Relaxed surfaces of InGa3B4O12 (R-3)

Miller indices refer to the conventional cell with roughly a = 4.6 Å, c = 28.9 Å. A slab's termination, or an adsorbate's site, needn't be the most stable one. Unless it was free, the lattice is the bulk crystal's, which may come from another functional.

A (01-18) slab (16 B, 12 Ga, 4 In and 48 O atoms), relaxed in r2SCAN+rVV10:
80
Lattice="4.6275 0 0 0 14.409 0 0 0 24.2189" pbc="T T F"
O 3.975 13.123 7.131
O 0.829 2.43 7.346
O 0.807 9.4 7.284
O 3.836 5.904 7.363
B 4.566 12.129 7.813
O 3.293 1.581 7.935
O 1.331 12.035 7.877
B 0.057 1.565 8.021
O 1.349 5.014 8.034
B 0.084 8.518 7.997
O 3.307 8.509 7.983
B 4.569 5.02 8.057
Ga 2.231 10.245 8.128
In 2.352 13.989 8.055
Ga 2.242 3.232 8.264
Ga 2.414 6.72 8.261
O 3.831 11.222 8.612
O 0.633 0.581 8.862
O 3.914 4.094 8.911
O 0.748 7.608 8.861
O 1.712 10.044 9.956
O 1.606 2.924 10.06
O 3.032 6.448 10.064
O 3.076 13.74 10.053
Ga 0.018 0.281 10.733
Ga 0.047 7.334 10.732
B 2.329 9.092 10.739
O 3.701 9.051 10.748
In 4.578 11.03 10.672
O 0.941 12.95 10.709
B 2.313 2.017 10.82
O 3.691 2.023 10.769
Ga 4.604 3.807 10.769
B 2.327 5.543 10.833
O 0.949 5.551 10.781
B 2.309 12.908 10.829
O 1.589 8.248 11.515
O 1.629 1.107 11.586
O 3.008 4.643 11.61
O 2.906 11.971 11.629
O 0.684 3.48 12.633
O 4.035 7.025 12.59
O 3.933 14.353 12.609
O 0.725 10.748 12.703
Ga 2.337 0.78 13.449
B 0.001 2.571 13.399
B 0.005 6.088 13.39
O 1.365 13.445 13.438
B 4.614 13.453 13.386
O 3.25 2.565 13.45
Ga 2.296 4.306 13.486
O 1.373 6.046 13.509
In 2.363 7.966 13.547
O 3.241 9.945 13.471
B 4.612 9.904 13.48
Ga 2.267 11.662 13.487
O 0.708 1.663 14.158
O 3.865 5.257 14.166
O 3.91 12.548 14.155
O 0.602 8.952 14.263
O 3.027 0.493 15.308
O 1.681 4.006 15.357
O 1.565 11.389 15.358
O 3.11 7.775 15.606
Ga 0.072 1.355 15.955
Ga 4.527 12.277 15.958
Ga 0.083 8.751 16.091
B 2.257 3.022 16.198
In 4.59 5.007 16.164
B 2.23 10.478 16.222
O 3.634 10.487 16.236
O 0.965 13.982 16.185
B 2.372 13.976 16.162
O 3.648 3.007 16.284
O 0.983 6.961 16.342
B 2.376 6.867 16.406
O 1.485 2.158 16.873
O 1.507 9.596 16.935
O 3.105 13.092 16.856
O 2.966 5.873 17.088

A (01-18) slab (24 B, 18 Ga, 6 In and 72 O atoms), relaxed in r2SCAN+rVV10 with the first 40 atoms held:
120
Lattice="4.6275 0 0 0 14.409 0 0 0 29.5951" pbc="T T F"
O 4.016 7.045 12.546
O 0.686 3.47 12.619
O 3.933 14.328 12.684
O 0.757 10.737 12.771
B 0 6.116 13.349
B 0 2.58 13.421
O 3.247 2.577 13.426
Ga 2.314 4.348 13.386
O 1.368 6.072 13.426
Ga 2.314 0.808 13.453
In 2.314 8.012 13.453
O 3.259 9.952 13.481
Ga 2.314 11.676 13.521
B 0 13.444 13.486
O 1.381 13.447 13.481
B 0 9.908 13.558
O 3.87 5.287 14.136
O 0.695 1.696 14.223
O 3.942 12.554 14.288
O 0.611 8.979 14.361
O 1.702 4.073 15.234
O 3 0.497 15.307
O 1.619 11.356 15.372
O 3.071 7.765 15.459
B 2.314 3.144 16.037
Ga 0 1.376 16.074
O 3.682 3.1 16.114
In 0 5.04 16.142
Ga 0 12.244 16.142
O 0.933 14.014 16.114
B 2.314 14.016 16.11
B 2.314 6.936 16.247
O 0.945 6.979 16.169
Ga 0 8.703 16.21
B 2.314 10.472 16.174
O 3.694 10.475 16.169
O 1.557 2.315 16.824
O 3.009 13.133 16.911
O 2.925 6.007 17.049
O 1.628 9.582 16.976
O 3.974 13.125 7.152
O 3.837 5.894 7.341
O 0.81 9.423 7.268
O 0.834 2.398 7.359
B 4.568 12.132 7.834
O 1.336 12.044 7.884
B 0.062 1.542 8.046
O 3.298 1.566 7.955
O 1.348 5.002 8.011
B 4.569 5.01 8.039
B 0.085 8.534 7.968
O 3.308 8.519 7.951
Ga 2.237 10.267 8.115
In 2.354 13.986 8.082
Ga 2.412 6.724 8.218
Ga 2.245 3.218 8.258
O 3.84 11.225 8.637
O 0.748 7.613 8.825
O 0.633 0.566 8.897
O 3.915 4.085 8.897
O 1.71 10.071 9.941
O 3.022 6.457 10.022
O 1.61 2.91 10.059
O 3.078 13.734 10.089
O 0.945 5.545 10.739
Ga 0.033 7.33 10.691
B 2.324 9.106 10.698
O 3.692 9.054 10.719
In 4.59 11.021 10.724
O 0.948 12.938 10.748
Ga 0.013 0.259 10.783
B 2.312 2.004 10.824
O 3.689 2.005 10.777
Ga 4.61 3.787 10.756
B 2.32 5.549 10.783
B 2.315 12.902 10.865
O 1.568 8.26 11.459
O 1.625 1.103 11.603
O 3.014 4.653 11.56
O 2.92 11.97 11.667
O 4.021 1.082 17.928
O 3.928 8.399 18.035
O 0.689 11.949 17.993
O 0.746 4.792 18.136
B 4.626 0.15 18.73
O 1.366 0.114 18.848
B 4.621 7.503 18.812
Ga 2.331 9.265 18.839
B 0.002 11.048 18.771
O 3.252 11.047 18.818
Ga 2.301 12.793 18.812
In 2.351 2.031 18.871
B 4.617 3.946 18.897
O 3.249 3.997 18.876
Ga 2.281 5.722 18.904
O 1.369 7.507 18.856
O 0.704 10.142 19.536
O 3.863 13.727 19.506
O 3.919 6.595 19.573
O 0.604 2.98 19.655
O 3.026 8.967 20.698
O 1.681 12.486 20.698
O 1.565 5.439 20.77
O 3.101 1.827 20.958
Ga 0.069 9.833 21.337
Ga 4.529 6.328 21.377
Ga 0.077 2.785 21.48
B 2.252 11.51 21.549
In 4.587 13.475 21.513
B 2.229 4.518 21.627
O 3.633 4.533 21.644
O 0.965 8.049 21.584
B 2.372 8.042 21.556
O 3.643 11.486 21.64
O 0.978 1.008 21.711
B 2.373 0.92 21.761
O 1.479 10.654 22.236
O 1.504 3.628 22.327
O 3.104 7.158 22.254
O 2.967 14.336 22.443
